Relaxed structures from a DFT study of the reaction Si-F + NH3 → Si-NH2 + HF of one molecule with one Si-F bond in fluorosilicate glass (SiOF) with 7% F (modelled as Si36F8O68)

They can include metastable forms, forms that only their symmetry keeps from distorting, and reference structures, such as a clean host or a free molecule. Many lattices were held, and may come from another functional. Learned potentials proposed many of the starting structures, and made any amorphous part.

A cell of the film with the gas or its products, at a minimum along the reaction's path (8 F, 3 H, 1 N, 68 O and 36 Si atoms), relaxed in r2SCAN+rVV10:
116
Lattice="12.0532 0.0236 -0.2607 0.0233 12.0602 -0.1696 -0.2632 -0.1715 11.6149" pbc="T T T"
Si 4.07 11.336 -0.178
O 10.844 2.723 0.032
O 2.987 7.433 0.005
O 8.944 0.927 0.358
O 11.187 8.287 0.412
O 5.55 11.003 0.413
O 7.142 7.051 0.479
O 3.535 2.627 0.842
Si 4.649 3.8 1.027
O 3.154 0.064 1.088
Si 9.872 2.014 1.124
O 3.919 5.216 1.108
Si 3.242 6.643 1.385
Si 2.956 1.479 1.835
H 8.365 11.25 1.795
O 8.837 3.013 1.852
Si 7.85 7.003 1.929
Si 10.683 8.345 1.939
Si 6.04 11.356 1.905
O 1.785 6.499 2.043
O 9.08 8.069 2.006
O 10.823 1.311 2.204
O 1.396 1.691 2.152
O 8.418 5.536 2.208
H 7.815 9.755 2.23
O 6.155 0.901 2.254
N 7.616 10.752 2.281
O 5.464 3.455 2.402
O 4.231 7.416 2.417
O 10.973 9.838 2.498
O 11.484 7.213 2.766
Si 8.897 4.202 2.944
O 4.911 10.739 2.872
O 6.775 7.401 3.063
Si 0.215 1.341 3.191
O 3.828 1.568 3.222
Si 5.4 2.017 3.169
O 10.422 4.335 3.424
Si 0.894 6.576 3.373
H 7.586 11.146 3.646
O 0.45 11.911 3.601
Si 5.273 7.397 3.658
Si 11.485 10.737 3.751
O 0.809 5.071 3.949
O 2.69 9.82 4.094
O 7.975 3.889 4.231
Si 4.276 10.132 4.211
O 0.182 2.497 4.331
Si 11.765 4.054 4.254
O 10.175 11.415 4.401
O 1.598 7.501 4.492
O 5.052 8.744 4.522
O 6.117 2.108 4.607
F 7.304 11.551 4.571
O 5.037 6.157 4.683
O 0.225 9.74 5.024
O 8.779 1.575 5.142
Si 7.556 2.622 5.14
Si 1.664 9.009 5.069
O 4.453 11.152 5.427
Si 9.625 0.334 5.74
F 7.687 9.347 5.67
O 11.548 4.404 5.822
F 11.326 7 5.884
Si 4.767 5.973 6.271
F 10.896 0.995 6.427
O 3.681 4.771 6.516
F 7.338 3.068 6.64
O 2.142 8.962 6.61
Si 11.874 5.739 6.673
O 8.946 11.501 6.703
Si 7.768 10.409 6.844
O 4.146 7.305 6.926
O 6.139 5.628 7.034
Si 4.818 11.156 6.988
O 1.405 5.939 7.164
O 6.415 11.223 7.162
Si 2.528 4.878 7.643
Si 3.353 8.534 7.594
O 4.336 9.807 7.745
O 4.042 0.383 7.763
O 1.737 3.513 7.978
O 8.519 5.561 8.073
O 11.162 5.647 8.095
O 8.123 9.444 8.099
Si 6.94 5.452 8.417
F 3.247 5.364 8.977
Si 9.836 5.592 8.996
O 6.603 4.043 9.122
O 2.864 8.124 9.076
Si 3.68 1.049 9.178
O 11.754 2.505 9.196
O 4.5 2.439 9.297
Si 1.278 2.741 9.327
O 2.096 1.358 9.351
O 6.611 6.635 9.46
O 9.304 1.633 9.564
Si 8.363 9.831 9.641
O 7.993 11.389 9.793
O 9.867 4.243 9.869
Si 10.398 2.735 10.041
Si 5.851 2.957 10.027
O 9.839 6.886 9.97
F 0.035 8.168 9.994
O 9.906 9.545 10.055
O 4.087 0.013 10.325
O 6.793 1.672 10.305
Si 8.166 0.845 10.423
Si 10.68 8.185 10.448
F 1.662 3.674 10.555
Si 3.379 8.316 10.597
O 7.446 8.916 10.595
Si 6.482 7.628 10.711
O 4.971 8.142 10.731
O 3.012 9.823 11.06
O 5.436 3.643 11.426

A cell of the film after the reaction, with the volatile product taken out (7 F, 2 H, 1 N, 68 O and 36 Si atoms), relaxed in r2SCAN+rVV10:
114
Lattice="12.0532 0.0236 -0.2607 0.0233 12.0602 -0.1696 -0.2632 -0.1715 11.6149" pbc="T T T"
Si 4.132 11.38 -0.153
O 10.856 2.625 0.008
O 3.094 7.468 0.013
O 8.928 0.862 0.341
O 11.112 8.495 0.369
O 5.612 11.12 0.446
O 7.117 7.142 0.543
O 3.474 2.678 0.836
Si 4.666 3.778 0.988
O 4.038 5.242 1.023
O 3.162 0.106 1.065
Si 9.855 1.953 1.101
Si 3.343 6.643 1.369
Si 2.914 1.506 1.813
O 8.843 3.009 1.776
H 8.423 10.863 1.809
Si 10.7 8.399 1.923
O 1.889 6.456 2.023
Si 7.857 7.038 1.973
Si 6.119 11.333 1.972
O 1.345 1.664 2.118
O 9.147 8.003 2.065
O 10.781 1.272 2.221
O 8.346 5.518 2.167
N 7.57 10.542 2.253
O 6.165 0.888 2.391
O 5.449 3.435 2.378
O 4.305 7.39 2.441
O 10.953 9.87 2.56
O 11.598 7.274 2.654
Si 8.877 4.193 2.874
O 4.923 10.721 2.881
Si 0.183 1.34 3.185
O 3.763 1.598 3.212
Si 5.337 2.024 3.188
O 6.829 7.386 3.168
H 7.764 10.13 3.158
Si 0.962 6.59 3.322
O 10.396 4.369 3.368
Si 5.311 7.382 3.709
O 0.427 11.937 3.663
Si 11.501 10.733 3.816
O 0.797 5.095 3.905
O 2.715 9.852 4.13
O 7.977 3.818 4.165
Si 11.741 4.091 4.2
Si 4.307 10.129 4.224
O 0.156 2.532 4.285
O 1.654 7.498 4.465
O 5.044 8.726 4.569
O 10.218 11.365 4.566
O 5.976 2.192 4.667
O 5.058 6.14 4.73
O 8.51 1.331 4.886
O 0.266 9.719 5.049
Si 7.493 2.58 5.064
Si 1.707 8.994 5.077
O 4.552 11.181 5.413
F 7.456 10.023 5.451
Si 9.568 0.419 5.7
O 11.521 4.431 5.769
F 11.322 7.025 5.923
F 10.702 1.351 6.284
Si 4.787 5.934 6.313
O 3.677 4.751 6.543
F 7.509 2.98 6.592
O 2.198 8.93 6.612
Si 11.858 5.731 6.667
O 8.874 11.747 6.77
Si 7.662 10.694 6.881
O 4.199 7.27 6.99
Si 4.757 11.219 7.003
O 6.149 5.548 7.077
O 1.391 5.915 7.159
O 6.33 11.504 7.285
Si 3.412 8.529 7.602
O 3.804 0.338 7.745
Si 2.513 4.862 7.657
O 4.417 9.798 7.694
O 8.026 9.512 7.913
O 1.733 3.489 7.996
O 8.513 5.585 8.137
O 11.15 5.588 8.088
Si 6.942 5.369 8.467
F 3.21 5.362 8.996
Si 9.851 5.538 9.03
O 6.677 3.911 9.101
O 2.908 8.183 9.094
Si 3.627 1.039 9.185
O 4.522 2.387 9.213
O 11.724 2.461 9.156
Si 1.239 2.761 9.358
O 2.078 1.4 9.482
O 9.289 1.566 9.545
Si 8.409 9.748 9.478
O 6.53 6.47 9.567
O 9.975 9.428 9.735
O 8.065 11.293 9.753
O 9.845 4.171 9.867
Si 10.38 2.664 10.025
Si 5.871 2.846 9.986
F 0.119 8.067 10.045
O 9.925 6.79 10.052
O 4.113 0.006 10.301
O 6.773 1.533 10.26
Si 8.169 0.753 10.403
Si 10.719 8.155 10.4
O 7.575 8.768 10.424
F 1.534 3.752 10.562
Si 3.45 8.371 10.607
Si 6.507 7.597 10.712
O 5.05 8.246 10.674
O 3.075 9.857 11.109
O 5.45 3.519 11.388

A cell of the film after the reaction, with the volatile product taken out (7 F, 2 H, 1 N, 68 O and 36 Si atoms), relaxed in r2SCAN+rVV10:
114
Lattice="12.0532 0.0236 -0.2607 0.0233 12.0602 -0.1696 -0.2632 -0.1715 11.6149" pbc="T T T"
Si 4.119 11.376 -0.153
O 10.843 2.617 -0.02
O 3.134 7.441 -0.014
O 8.918 0.853 0.32
O 11.083 8.5 0.348
O 5.614 11.145 0.423
O 7.085 7.192 0.555
O 3.493 2.665 0.837
Si 4.684 3.765 0.991
O 4.052 5.226 1.028
O 3.16 0.099 1.077
Si 9.848 1.945 1.076
Si 3.362 6.633 1.357
H 8.429 10.872 1.746
Si 2.924 1.503 1.821
O 8.837 3.001 1.754
Si 10.694 8.403 1.908
Si 6.131 11.329 1.95
O 1.901 6.46 2
Si 7.844 7.045 1.97
O 1.356 1.678 2.122
O 8.312 5.511 2.119
O 9.148 7.989 2.074
O 10.783 1.265 2.188
N 7.587 10.53 2.196
O 6.182 0.876 2.402
O 5.467 3.423 2.38
O 4.316 7.382 2.435
O 10.946 9.878 2.536
O 11.613 7.29 2.629
Si 8.869 4.2 2.835
O 4.945 10.697 2.858
H 7.799 10.129 3.102
Si 0.176 1.348 3.168
O 3.778 1.591 3.218
Si 5.354 2.015 3.195
O 6.833 7.378 3.185
O 10.395 4.401 3.305
Si 0.972 6.599 3.299
O 0.423 11.947 3.649
Si 5.31 7.378 3.713
Si 11.499 10.738 3.792
O 0.796 5.106 3.885
O 7.992 3.83 4.143
O 2.719 9.864 4.108
Si 11.722 4.11 4.162
Si 4.313 10.13 4.205
O 0.124 2.545 4.261
O 1.666 7.506 4.443
O 10.217 11.367 4.546
O 5.035 8.724 4.568
O 6 2.193 4.669
O 5.047 6.14 4.736
O 8.541 1.354 4.884
O 0.267 9.721 5.019
Si 7.517 2.597 5.054
Si 1.711 9.003 5.052
F 7.463 10.035 5.416
O 4.559 11.192 5.386
Si 9.585 0.422 5.692
O 11.479 4.452 5.728
F 11.29 7.043 5.901
F 10.734 1.33 6.285
Si 4.766 5.937 6.317
O 3.651 4.76 6.543
F 7.539 3.014 6.577
Si 11.824 5.743 6.635
O 2.194 8.945 6.591
O 8.881 11.746 6.753
Si 7.667 10.696 6.851
O 4.182 7.276 6.992
Si 4.763 11.228 6.976
O 6.12 5.546 7.09
O 1.357 5.924 7.126
O 6.337 11.507 7.258
Si 2.476 4.877 7.644
Si 3.403 8.546 7.589
O 3.817 0.351 7.723
O 4.416 9.809 7.667
O 8.024 9.507 7.878
O 1.698 3.503 7.979
O 8.488 5.583 8.128
O 11.122 5.588 8.058
Si 6.922 5.352 8.472
F 3.152 5.387 8.989
Si 9.831 5.534 9.011
O 11.699 2.454 9.126
O 6.664 3.884 9.085
O 2.89 8.219 9.082
Si 3.605 1.031 9.169
O 4.492 2.383 9.232
Si 1.214 2.752 9.331
O 2.05 1.388 9.431
Si 8.414 9.735 9.442
O 9.264 1.564 9.523
O 6.52 6.43 9.599
O 9.982 9.416 9.693
O 8.066 11.277 9.732
O 9.829 4.166 9.846
Si 10.36 2.658 9.999
Si 5.859 2.827 9.983
O 9.914 6.78 10.038
F 0.117 8.041 10.043
O 6.749 1.502 10.242
O 4.062 -0.017 10.283
Si 8.155 0.737 10.383
Si 10.71 8.145 10.38
O 7.591 8.745 10.386
F 1.518 3.719 10.553
O 5.058 8.275 10.616
Si 3.454 8.375 10.592
Si 6.503 7.601 10.7
O 3.07 9.84 11.144
O 5.469 3.504 11.392

A cell of the film with the gas or its products, at a minimum along the reaction's path (8 F, 3 H, 1 N, 68 O and 36 Si atoms), relaxed in r2SCAN+rVV10:
116
Lattice="11.7977 -0.0413 0.3888 -0.0411 11.6705 -0.2597 0.3926 -0.262 12.277" pbc="T T T"
O 0.217 0.313 0.324
Si 7.28 6.971 0.353
Si 2.59 4.109 0.453
O 3.954 5.022 0.483
Si 5.763 9.483 0.486
O 2.988 2.578 0.841
O 9.781 4.252 0.989
O 6.347 8.088 1.047
O 4.273 9.642 1.047
O 6.705 10.652 1.067
Si 6.53 0.576 1.248
Si 2.745 9.18 1.165
O 9.582 0.9 1.266
O 4.948 0.859 1.378
O 1.876 10.509 1.448
Si 0.415 11.17 1.432
O 1.5 4.641 1.512
O 8.202 6.354 1.513
Si 3.997 2.007 1.962
Si 8.73 4.921 2.013
O 11.068 10.004 2.03
O 7.395 3.993 2.112
F 10.751 7.462 2.109
O 2.585 8.108 2.356
O 7.348 1.223 2.492
O 4.923 3.229 2.482
Si 8.952 1.144 2.717
F 0.355 0.537 2.889
Si 10.817 8.757 3.031
Si 6.122 4.068 3.092
Si 1.257 4.673 3.121
F 5.702 5.6 3.197
O 3.183 1.468 3.253
O 9.541 2.428 3.448
O 9.365 5.018 3.503
H 6.943 8.63 3.456
O 1.224 6.199 3.604
Si 1.658 7.746 3.623
O 0.315 8.649 3.595
F 9.274 -0.085 3.651
O 2.458 3.912 3.892
O 11.685 3.887 3.91
O 9.474 8.843 3.878
Si 10.111 3.737 4.193
H 7.323 7.265 4.267
N 7.127 8.259 4.391
Si 2.82 2.452 4.498
O 6.45 3.572 4.592
H 6.26 8.329 4.927
O 2.476 8.072 4.969
O 6.299 1.063 5.337
O 1.58 1.887 5.314
Si 8.716 9.197 5.299
O 7.752 10.528 5.352
O 4.118 2.593 5.456
Si 5.719 2.545 5.605
O 9.778 3.621 5.759
F 5.228 10.486 5.807
O 0.415 11.371 5.891
Si 6.539 11.379 5.919
O 10.029 9.863 6.111
F 8.477 8.042 6.409
Si 0.805 1.22 6.548
Si 2.056 8.338 6.503
O 0.521 8.819 6.585
Si 11.37 10.097 6.924
F 6.052 3.012 7.077
O 3.056 9.454 7.097
Si 9.929 2.909 7.206
O 11.284 2.044 7.255
O 2.246 6.958 7.326
O 8.691 1.915 7.51
O 6.78 0.12 7.717
O 1.75 1.284 7.848
O 9.947 4.067 8.321
Si 7.868 0.974 8.543
Si 3.746 9.953 8.459
O 11.113 10.526 8.475
Si 1.724 6.087 8.574
O 5.257 9.368 8.633
O 2.596 4.728 8.665
O 3.812 -0.112 8.758
O 11.969 5.708 8.751
Si 2.782 1.089 9.046
O 8.843 -0.046 9.309
O 3.629 2.424 9.318
Si 10.537 5.207 9.289
O 9.526 6.467 9.288
O 7.129 7.631 9.392
Si 9.928 10.598 9.56
O 7.091 1.842 9.661
O 9.313 9.115 9.727
O 2.868 9.393 9.717
Si 3.373 3.931 9.829
Si 5.802 8.432 9.842
Si 8.669 7.66 9.947
O 1.952 6.906 9.957
O 4.798 4.631 10.191
F 1.94 0.738 10.341
O 4.547 7.489 10.314
Si 2.996 7.99 10.526
O 10.762 4.558 10.763
O 10.501 11.172 10.957
O 6.191 9.325 11.147
Si 7.357 2.201 11.205
O 2.46 3.889 11.194
O 8.742 3.016 11.295
O 8.638 7.391 11.545
Si 5.524 4.584 11.647
O 11.172 2.067 11.721
O 6.157 3.1 11.794
Si 10.239 3.398 11.754
O 6.707 5.648 11.871
O 7.444 0.861 12.1
O 2.654 8.207 12.076
Si 11.039 0.557 12.322

A cell of the film with the gas or its products, at a minimum along the reaction's path (8 F, 3 H, 1 N, 68 O and 36 Si atoms), relaxed in r2SCAN+rVV10:
116
Lattice="11.7977 -0.0413 0.3888 -0.0411 11.6705 -0.2597 0.3926 -0.262 12.277" pbc="T T T"
O 0.187 0.493 0.342
Si 7.139 6.999 0.293
Si 2.504 4.087 0.385
O 3.862 5.012 0.417
Si 5.693 9.553 0.401
O 2.937 2.558 0.74
O 9.632 4.329 0.907
O 6.176 8.114 0.926
O 4.197 9.766 0.925
O 6.673 10.686 0.99
Si 2.685 9.272 1.083
Si 6.503 0.611 1.202
O 4.919 0.89 1.309
O 9.527 0.937 1.287
O 1.815 10.595 1.387
Si 0.369 11.276 1.406
O 1.416 4.565 1.469
O 8.05 6.409 1.468
Si 3.934 2.011 1.883
O 11.01 10.108 1.944
Si 8.6 4.986 1.961
F 10.538 7.585 1.978
O 7.278 4.04 2.068
O 2.541 8.201 2.272
O 4.821 3.247 2.436
O 7.286 1.254 2.47
Si 8.887 1.235 2.722
F 0.303 0.574 2.919
Si 10.734 8.846 2.915
Si 6.015 4.088 3.061
Si 1.198 4.677 3.081
O 3.099 1.458 3.156
F 5.568 5.602 3.219
O 9.463 2.566 3.363
O 9.265 5.121 3.431
O 1.257 6.223 3.468
Si 1.601 7.783 3.514
O 0.229 8.649 3.455
F 9.23 0.078 3.743
O 9.424 9.045 3.817
O 2.368 3.884 3.875
O 11.596 3.979 3.913
Si 10.014 3.865 4.153
Si 2.76 2.412 4.43
O 6.38 3.545 4.538
O 2.376 8.128 4.878
H 7.723 7.199 5.134
O 7.579 10.343 5.186
O 6.315 1.032 5.3
O 1.55 1.806 5.264
Si 8.795 9.276 5.285
O 4.075 2.51 5.372
Si 5.674 2.496 5.543
O 9.604 3.676 5.692
F 10.572 6.402 5.799
H 9.696 6.845 5.843
N 8.298 7.703 5.808
F 5.117 10.561 5.845
Si 6.502 11.324 5.855
O 0.164 11.453 5.89
Si 1.991 8.366 6.417
O 9.865 9.818 6.367
Si 0.694 1.28 6.506
O 0.466 8.881 6.524
H 7.843 7.641 6.719
F 5.978 2.961 7.023
O 2.985 9.484 7.013
Si 11.313 10.129 7.015
Si 9.848 3.015 7.14
O 11.25 2.222 7.158
O 2.177 6.99 7.241
O 8.666 1.965 7.481
O 6.924 0.012 7.633
O 1.605 1.282 7.83
O 9.84 4.176 8.249
Si 3.684 10.002 8.361
Si 7.886 0.976 8.494
Si 1.655 6.141 8.505
O 5.198 9.426 8.543
O 3.743 -0.062 8.645
O 2.494 4.764 8.601
O 11.153 10.502 8.582
O 11.895 5.791 8.715
Si 2.696 1.113 8.983
O 3.527 2.461 9.227
Si 10.456 5.295 9.222
O 9.459 6.573 9.219
O 8.928 0.057 9.301
O 7.08 7.725 9.29
O 7.013 1.78 9.591
O 2.815 9.454 9.631
Si 9.925 10.648 9.617
O 9.233 9.196 9.747
Si 3.267 3.96 9.76
Si 5.745 8.517 9.768
O 1.918 6.964 9.88
Si 8.596 7.733 9.925
O 4.689 4.668 10.121
F 1.91 0.739 10.306
O 4.503 7.569 10.258
Si 2.945 8.06 10.454
O 10.659 4.631 10.694
O 10.479 11.198 11.022
Si 7.279 2.219 11.121
O 2.362 3.892 11.129
O 6.153 9.418 11.056
O 8.635 3.087 11.166
O 8.524 7.414 11.501
Si 5.425 4.59 11.571
O 11.044 2.137 11.685
O 6.054 3.1 11.684
Si 10.115 3.474 11.678
O 6.611 5.649 11.794
O 2.58 8.295 11.997
O 7.434 0.921 12.069
Si 10.977 0.649 12.341

A cell of the film after the reaction, with the volatile product taken out (7 F, 2 H, 1 N, 68 O and 36 Si atoms), relaxed in r2SCAN+rVV10:
114
Lattice="11.7977 -0.0413 0.3888 -0.0411 11.6705 -0.2597 0.3926 -0.262 12.277" pbc="T T T"
O 0.171 0.426 0.331
Si 7.169 7.007 0.286
Si 2.537 4.132 0.382
O 3.909 5.033 0.406
Si 5.667 9.521 0.428
O 2.93 2.595 0.748
O 9.67 4.297 0.934
O 6.185 8.091 0.943
O 4.181 9.713 0.991
O 6.641 10.672 0.988
Si 2.661 9.231 1.098
Si 6.472 0.596 1.176
O 4.888 0.883 1.284
O 9.533 1.002 1.267
O 8.097 6.4 1.441
O 1.789 10.55 1.414
Si 0.343 11.236 1.415
O 1.459 4.652 1.458
Si 3.927 2.018 1.876
Si 8.625 4.981 1.959
F 10.553 7.55 2.022
O 10.979 10.078 1.973
O 7.298 4.046 2.073
O 2.473 8.13 2.258
O 7.264 1.251 2.432
O 4.841 3.232 2.427
Si 8.86 1.215 2.702
F 0.281 0.561 2.906
Si 6.019 4.099 3.048
Si 10.699 8.824 2.956
Si 1.192 4.681 3.064
O 3.09 1.47 3.151
F 5.553 5.609 3.163
O 9.292 5.099 3.435
O 9.406 2.507 3.451
O 1.159 6.21 3.54
Si 1.562 7.765 3.534
O 0.198 8.645 3.505
F 9.201 0.002 3.651
O 11.601 3.914 3.827
O 2.37 3.902 3.856
O 9.388 8.982 3.852
Si 10.027 3.822 4.139
Si 2.753 2.429 4.421
O 6.37 3.58 4.538
O 2.374 8.118 4.875
O 7.607 10.408 5.194
O 6.301 1.062 5.285
O 1.532 1.844 5.256
H 8.048 7.007 5.267
Si 8.756 9.259 5.324
O 4.064 2.535 5.365
Si 5.664 2.524 5.536
O 9.714 3.765 5.714
F 5.118 10.582 5.834
Si 6.5 11.353 5.843
N 8.19 7.783 5.901
O 0.222 11.446 5.891
O 9.874 9.88 6.334
Si 1.989 8.373 6.416
Si 0.71 1.284 6.508
O 0.453 8.867 6.509
H 7.645 7.684 6.748
F 5.961 2.988 7.018
O 2.981 9.491 7.012
Si 11.315 10.136 6.997
Si 9.867 3.028 7.146
O 11.244 2.197 7.181
O 2.167 6.993 7.239
O 8.65 2 7.425
O 6.891 0.061 7.627
O 1.633 1.314 7.821
O 9.844 4.165 8.282
Si 3.683 10.004 8.362
Si 7.889 1.01 8.459
Si 1.651 6.14 8.502
O 5.194 9.424 8.55
O 2.514 4.777 8.6
O 11.166 10.505 8.569
O 3.744 -0.06 8.653
O 11.892 5.769 8.698
Si 2.707 1.124 8.986
O 8.947 0.085 9.24
O 3.543 2.468 9.241
Si 10.459 5.292 9.25
O 9.471 6.574 9.253
O 7.073 7.721 9.307
O 7.049 1.822 9.574
O 2.806 9.453 9.626
Si 9.92 10.666 9.583
O 9.215 9.219 9.71
Si 3.295 3.974 9.757
Si 5.727 8.5 9.772
O 1.885 6.971 9.876
Si 8.596 7.751 9.921
O 4.726 4.666 10.109
O 4.477 7.541 10.224
F 1.907 0.754 10.302
Si 2.93 8.055 10.442
O 10.676 4.633 10.721
O 10.447 11.221 10.999
Si 7.303 2.212 11.117
O 2.392 3.934 11.128
O 6.093 9.386 11.082
O 8.678 3.047 11.199
O 8.535 7.468 11.506
Si 5.467 4.598 11.557
O 11.109 2.138 11.68
O 6.091 3.108 11.684
Si 10.155 3.457 11.697
O 6.658 5.657 11.765
O 7.406 0.888 12.036
O 2.583 8.286 11.989
Si 10.986 0.647 12.326

A cell of the film after the reaction, with the volatile product taken out (7 F, 2 H, 1 N, 68 O and 36 Si atoms), relaxed in r2SCAN+rVV10:
114
Lattice="11.7977 -0.0413 0.3888 -0.0411 11.6705 -0.2597 0.3926 -0.262 12.277" pbc="T T T"
O 0.168 0.422 0.331
Si 7.169 7.011 0.285
Si 2.537 4.137 0.382
O 3.91 5.038 0.404
Si 5.666 9.524 0.426
O 2.929 2.6 0.745
O 9.669 4.298 0.932
O 6.184 8.093 0.942
O 4.179 9.715 0.986
O 6.64 10.676 0.987
Si 2.661 9.229 1.099
Si 6.47 0.6 1.174
O 4.886 0.887 1.279
O 9.529 0.994 1.269
O 8.098 6.402 1.437
O 1.786 10.546 1.416
Si 0.341 11.234 1.416
O 1.461 4.658 1.46
Si 3.926 2.021 1.873
Si 8.624 4.982 1.957
F 10.554 7.55 2.024
O 10.975 10.079 1.976
O 7.297 4.048 2.07
O 2.479 8.129 2.261
O 7.261 1.255 2.431
O 4.84 3.235 2.425
Si 8.857 1.214 2.703
F 0.281 0.562 2.905
Si 6.02 4.099 3.048
Si 10.7 8.823 2.958
O 3.088 1.471 3.146
Si 1.195 4.683 3.065
F 5.554 5.609 3.169
O 9.409 2.507 3.446
O 9.291 5.099 3.434
O 1.162 6.211 3.545
Si 1.565 7.767 3.536
O 0.202 8.646 3.503
F 9.191 0.004 3.658
O 11.602 3.917 3.826
O 2.371 3.902 3.856
O 9.39 8.977 3.857
Si 10.028 3.822 4.136
Si 2.754 2.428 4.419
O 6.373 3.575 4.534
O 2.375 8.122 4.878
O 7.599 10.396 5.199
O 6.306 1.058 5.284
O 1.533 1.844 5.253
H 8.101 6.985 5.287
Si 8.756 9.255 5.327
O 4.067 2.53 5.361
Si 5.666 2.52 5.533
O 9.715 3.762 5.711
F 5.112 10.587 5.837
Si 6.498 11.35 5.845
N 8.191 7.78 5.906
O 0.226 11.445 5.89
O 9.874 9.887 6.331
Si 1.986 8.375 6.418
Si 0.712 1.283 6.506
O 0.449 8.865 6.508
H 7.62 7.682 6.736
F 5.961 2.986 7.015
O 2.973 9.496 7.016
Si 11.315 10.138 6.995
Si 9.868 3.026 7.144
O 11.246 2.195 7.179
O 2.167 6.996 7.241
O 8.651 1.999 7.424
O 6.891 0.06 7.627
O 1.638 1.315 7.818
O 9.847 4.165 8.278
Si 3.679 10.005 8.366
Si 7.889 1.01 8.458
Si 1.651 6.14 8.502
O 5.19 9.422 8.55
O 2.511 4.776 8.598
O 11.167 10.508 8.568
O 3.742 -0.06 8.661
O 11.891 5.773 8.697
Si 2.706 1.126 8.988
O 8.947 0.086 9.24
O 3.541 2.469 9.246
Si 10.459 5.29 9.25
O 9.467 6.569 9.257
O 7.071 7.72 9.305
O 7.049 1.823 9.572
O 2.804 9.451 9.63
Si 9.92 10.665 9.58
O 9.217 9.216 9.7
Si 3.292 3.977 9.758
Si 5.726 8.5 9.772
O 1.886 6.967 9.878
Si 8.594 7.75 9.918
O 4.724 4.669 10.107
O 4.477 7.542 10.229
F 1.898 0.757 10.3
Si 2.929 8.052 10.446
O 10.681 4.628 10.718
O 10.444 11.215 10.999
Si 7.303 2.215 11.114
O 2.389 3.94 11.129
O 6.094 9.388 11.08
O 8.677 3.05 11.196
O 8.534 7.475 11.505
Si 5.467 4.602 11.554
O 11.104 2.133 11.682
O 6.091 3.112 11.68
Si 10.155 3.455 11.697
O 6.658 5.661 11.762
O 7.406 0.892 12.035
O 2.58 8.281 11.992
Si 10.982 0.642 12.326

A cell of the film with the gas or its products, at a minimum along the reaction's path (8 F, 3 H, 1 N, 68 O and 36 Si atoms), relaxed in r2SCAN+rVV10:
116
Lattice="11.5914 -0.0916 -0.1831 -0.0939 12.4355 0.1593 -0.1826 0.161 11.8605" pbc="T T T"
O 5.05 -0.001 -0.046
F 5.884 7.292 0.328
Si 0.943 7.425 0.325
O 2.111 8.559 0.313
O 10.534 0.869 0.359
Si 8.893 4.241 0.354
O 8.993 11.078 0.585
Si 10.471 11.698 0.648
O 1.565 5.984 0.676
Si 7.502 10.531 0.762
O 7.848 3.144 0.92
Si 3.03 5.34 0.92
Si 6.266 2.999 1.204
O 11.444 7.756 1.257
O 7.582 8.995 1.263
Si 5.537 0.065 1.501
F 0.931 2.609 1.481
O 2.97 3.861 1.488
O 9.456 5.104 1.595
Si 6.594 7.779 1.651
O 6.046 1.552 1.847
O 6.647 11.423 1.824
F 3.774 6.31 1.936
O 11.103 11.421 2.111
F 5.847 4.095 2.263
O 7.392 6.544 2.302
Si 1.98 3.116 2.609
O 5.505 8.284 2.725
O 4.213 12.196 2.659
Si 8.783 5.931 2.818
Si 11.222 7.727 2.857
O 3.122 2.088 3.176
O 9.769 7.135 3.209
H 0.463 1.206 3.486
H 11.283 2.548 3.531
O 1.658 4.461 3.49
O 11.208 9.206 3.466
Si 10.687 10.716 3.503
Si 3.607 0.651 3.664
O 0.785 6.943 3.75
N 0.594 2.17 3.801
O 9.093 10.901 3.765
O 8.607 5.003 4.135
Si 5.295 7.92 4.277
O 2.214 12.267 4.31
Si 0.993 5.518 4.478
F 5.352 6.361 4.526
H 0.816 2.144 4.798
O 11.153 4.853 4.784
O 3.866 8.46 4.774
O 6.741 11.743 4.778
O 4.661 0.773 4.894
O -0.15 11.51 4.936
O 6.491 8.607 5.123
Si 8.3 11.422 5.089
Si 9.657 4.508 5.274
O 9.569 2.896 5.369
O 9.159 0.297 5.467
Si 1.374 11.53 5.462
O 1.951 10.044 5.671
Si 5.446 12.023 5.717
O 1.94 5.735 5.769
Si 3.45 9.5 5.935
O 4.503 10.724 5.903
O 8.321 10.218 6.18
Si 9.602 1.587 6.319
Si 7.463 8.866 6.375
O 8.447 7.617 6.537
O 9.37 5.188 6.712
O 1.448 12.359 6.841
O 11.106 1.436 6.908
O 2.978 3.761 7.222
Si 2.199 5.173 7.248
O 5.997 12.442 7.172
O 3.453 8.765 7.363
O 8.53 1.787 7.486
Si 8.958 6.496 7.574
F 6.587 9.038 7.683
Si 0.74 0.755 7.821
F 0.786 4.915 7.943
O 4.367 1.653 8.009
O 3.002 6.27 8.115
O 1.058 8.026 8.297
Si 5.493 0.573 8.397
Si 3.157 2.64 8.389
O 10.194 7.103 8.4
Si 2.668 7.83 8.41
O 1.79 1.786 8.475
O 7.764 6.149 8.601
Si 8.053 2.058 8.986
Si 11.337 8 9.069
O 0.045 12.184 9.085
O 7.795 3.621 9.185
O 10.903 9.565 9.237
O 6.689 1.239 9.257
O 4.776 11.81 9.45
O 5.659 5.045 9.739
Si 7.271 5.06 9.675
O 3.511 3.412 9.76
O 3.136 8.234 9.894
O 9.203 1.573 9.999
Si 0.148 10.903 10.056
O 1.701 10.453 10.191
F 0.105 2.308 10.5
Si 4.513 4.328 10.639
O 0.062 7.512 10.73
Si 2.7 9.4 10.928
Si 10.302 2.124 11.047
Si 5.028 11.34 10.972
O 7.956 5.348 11.129
O 6.542 10.796 11.196
O 11.175 11.198 11.336
O 3.673 5.473 11.392
O 4.012 10.172 11.414
O 9.943 3.605 11.553
O 5.271 3.36 11.698
